Relaxed structures from a DFT study of Ru(EtCp)2 adsorbed on TiN(111), with a full layer of O in the places of the next N

They can include metastable forms and reference structures, such as a clean host or a free molecule. Learned potentials proposed many of the starting structures, and made any amorphous part.

A slab (C14H18N57O38RuTi76), relaxed in vdW-DF2 with the first 76 atoms held:
204
Lattice="13.3432 0 0 -6.6716 11.5556 0 0 0 33.8184" pbc="T T F"
O 1.756 0.203 5.124
O 7.023 0.811 5.124
O 12.289 1.419 5.124
O 4.214 2.027 5.124
O 9.48 2.636 5.124
O 1.405 3.243 5.124
O 6.671 3.852 5.124
O -1.405 4.46 5.124
O 3.862 5.069 5.124
O 9.13 5.676 5.124
O 1.054 6.285 5.124
O 6.321 6.893 5.124
O -1.756 7.5 5.124
O 3.511 8.109 5.124
O -4.564 8.717 5.124
O 0.702 9.326 5.124
O 5.97 9.933 5.124
O -2.107 10.542 5.124
O 3.16 11.15 5.124
Ti 3.511 0.406 6.098
Ti 8.778 1.014 6.098
Ti 0.702 1.622 6.098
Ti 5.97 2.23 6.098
Ti 11.236 2.838 6.098
Ti 3.16 3.446 6.098
Ti 8.427 4.055 6.098
Ti 0.351 4.663 6.098
Ti 5.618 5.271 6.098
Ti -2.457 5.879 6.098
Ti 2.809 6.487 6.098
Ti 8.076 7.096 6.098
Ti 0 7.703 6.098
Ti 5.267 8.312 6.098
Ti -2.809 8.92 6.098
Ti 2.458 9.529 6.098
Ti -5.618 10.136 6.098
Ti -0.352 10.745 6.098
Ti 4.916 11.353 6.098
N 0 0 7.348
N 5.268 0.609 7.348
N 10.534 1.216 7.348
N 2.458 1.824 7.348
N 7.725 2.433 7.348
N -0.352 3.041 7.348
N 4.916 3.649 7.348
N 10.183 4.257 7.348
N 2.107 4.866 7.348
N 7.373 5.473 7.348
N -0.702 6.082 7.348
N 4.564 6.69 7.348
N -3.511 7.299 7.348
N 1.756 7.906 7.348
N 7.023 8.515 7.348
N -1.054 9.123 7.348
N 4.214 9.73 7.348
N -3.862 10.339 7.348
N 1.405 10.947 7.348
Ti 1.756 0.203 8.597
Ti 7.023 0.811 8.597
Ti 12.289 1.419 8.597
Ti 4.214 2.027 8.597
Ti 9.48 2.636 8.597
Ti 1.405 3.243 8.597
Ti 6.671 3.852 8.597
Ti -1.405 4.46 8.597
Ti 3.862 5.069 8.597
Ti 9.13 5.676 8.597
Ti 1.054 6.285 8.597
Ti 6.321 6.893 8.597
Ti -1.756 7.5 8.597
Ti 3.511 8.109 8.597
Ti -4.564 8.717 8.597
Ti 0.702 9.326 8.597
Ti 5.97 9.933 8.597
Ti -2.107 10.542 8.597
Ti 3.16 11.15 8.597
N 3.509 0.408 9.845
N 8.784 1.016 9.849
N 0.699 1.615 9.848
N 11.238 2.829 9.846
N 8.428 4.052 9.847
N 0.359 4.684 9.837
N 2.809 6.488 9.845
N 8.089 7.078 9.835
N 5.263 8.317 9.848
N 2.465 9.535 9.847
N -5.627 10.139 9.846
N -0.372 10.742 9.837
N 4.914 11.354 9.841
N 5.975 2.226 9.852
N 3.154 3.443 9.851
N 5.618 5.278 9.852
N -2.461 5.87 9.851
N 0.009 7.707 9.851
N -2.815 8.927 9.852
Ti -0.331 3.089 11.046
Ti 4.916 3.651 11.048
Ti 7.052 8.469 11.045
Ti 1.353 10.949 11.045
Ti 5.248 0.604 11.092
Ti 2.441 1.81 11.104
Ti 7.74 2.43 11.107
Ti 10.192 4.217 11.088
Ti 2.115 4.881 11.094
Ti 7.386 5.461 11.094
Ti -0.712 6.097 11.088
Ti 4.555 6.711 11.1
Ti -3.502 7.3 11.087
Ti 1.788 7.931 11.089
Ti -1.059 9.111 11.091
Ti 4.236 9.786 11.148
Ti -3.901 10.359 11.086
Ti 6.613 11.546 11.144
Ti 10.569 1.171 11.154
N 1.761 0.199 12.349
N 12.316 1.48 12.292
N 1.394 3.252 12.347
N -1.391 4.455 12.349
N 6.336 6.898 12.35
N -4.575 8.703 12.349
N 0.696 9.338 12.349
N 6.009 9.876 12.287
N 3.094 11.145 12.293
N 7.022 0.795 12.352
N 4.21 2.032 12.353
N 9.479 2.638 12.355
N 6.669 3.847 12.354
N 3.866 5.069 12.354
N 9.134 5.664 12.351
N 1.061 6.297 12.353
N -1.754 7.501 12.358
N 3.511 8.103 12.35
N -2.125 10.544 12.354
Ti 8.828 0.984 13.538
Ti 0.654 1.596 13.513
Ti 11.252 2.787 13.539
Ti 5.271 8.36 13.527
Ti 2.494 9.566 13.515
Ti -5.669 10.142 13.524
Ti 5.981 2.24 13.617
Ti 3.165 3.424 13.623
Ti 5.6 5.263 13.607
Ti -2.46 5.879 13.608
Ti 0.004 7.691 13.628
Ti -2.796 8.92 13.609
Ti 3.48 0.38 13.723
Ti 8.461 4.027 13.708
Ti 0.331 4.607 13.678
Ti 2.816 6.518 13.722
Ti 8.042 7.134 13.721
Ti -0.291 10.752 13.688
O 5.255 0.597 14.565
O 2.458 1.814 14.565
O 7.726 2.438 14.566
O -0.35 3.032 14.592
O 4.912 3.647 14.567
O 10.181 4.255 14.566
O 2.105 4.876 14.566
O 7.387 5.474 14.565
O -0.693 6.072 14.568
O 4.557 6.694 14.567
O -3.531 7.294 14.567
O 1.765 7.907 14.571
O 7.019 8.516 14.588
O -1.048 9.136 14.565
O -3.873 10.345 14.574
O 1.411 10.948 14.592
O 10.556 1.189 14.739
O 4.235 9.767 14.698
O 6.63 11.542 14.692
Ti 4.923 11.346 15.371
H -0.314 1.92 16.506
H 2.469 10.801 16.495
H -1.806 3.819 16.88
H -5.569 11.194 16.931
H 4.079 8.648 16.957
C -0.266 1.361 17.429
H 10.179 2.819 17.396
C 2.976 10.56 17.418
C 0.517 0.167 17.665
C 10.9 3.57 17.729
C 3.791 9.395 17.678
H 10.35 4.474 17.998
Ru 4.999 11.281 18.232
C -0.826 1.804 18.675
C 2.773 11.242 18.659
H 8.854 0.579 18.796
C -1.616 3.068 18.929
C 4.083 9.375 19.073
C -6.239 11.42 19.055
H -0.902 3.849 19.221
H 4.674 8.627 19.575
H -5.761 10.59 19.552
C -0.391 0.866 19.674
C 3.447 10.51 19.697
H 11.08 2.909 19.799
H 12.697 0.916 20.722
C 3.377 10.828 21.175
H 10.108 0.356 21.314
H 2.378 10.537 21.525
H 5.447 10.374 21.739
H 4.326 9.036 21.997
C 4.431 10.121 22.05
H 4.314 10.415 23.094

The free adsorbate (C14H18Ru), relaxed in vdW-DF2:
33
C14H18Ru
Ru 0.307 -0.494 -0.564
C 1.663 0.905 -1.694
C 1.25 1.554 -0.476
C 0.544 2.884 -0.339
C -0.5 3.182 -1.434
C 1.752 0.758 0.615
C 2.46 -0.369 0.076
C 2.405 -0.277 -1.355
H 1.46 1.251 -2.695
H 0.065 2.926 0.644
H 1.3 3.681 -0.345
H -0.044 3.191 -2.427
H -0.957 4.16 -1.271
H -1.288 2.426 -1.434
H 1.63 0.99 1.663
H 2.958 -1.138 0.644
H 2.852 -0.967 -2.053
C -0.709 -2.439 -0.059
C -1.358 -1.382 0.673
C -1.541 -1.282 2.171
C -0.355 -1.803 3.007
C -1.924 -0.483 -0.3
C -1.624 -0.978 -1.614
C -0.871 -2.19 -1.464
H -0.196 -3.284 0.372
H -1.739 -0.236 2.43
H -2.444 -1.842 2.45
H 0.554 -1.243 2.781
H -0.159 -2.859 2.805
H -0.567 -1.705 4.074
H -2.497 0.403 -0.071
H -1.923 -0.528 -2.547
H -0.503 -2.812 -2.264
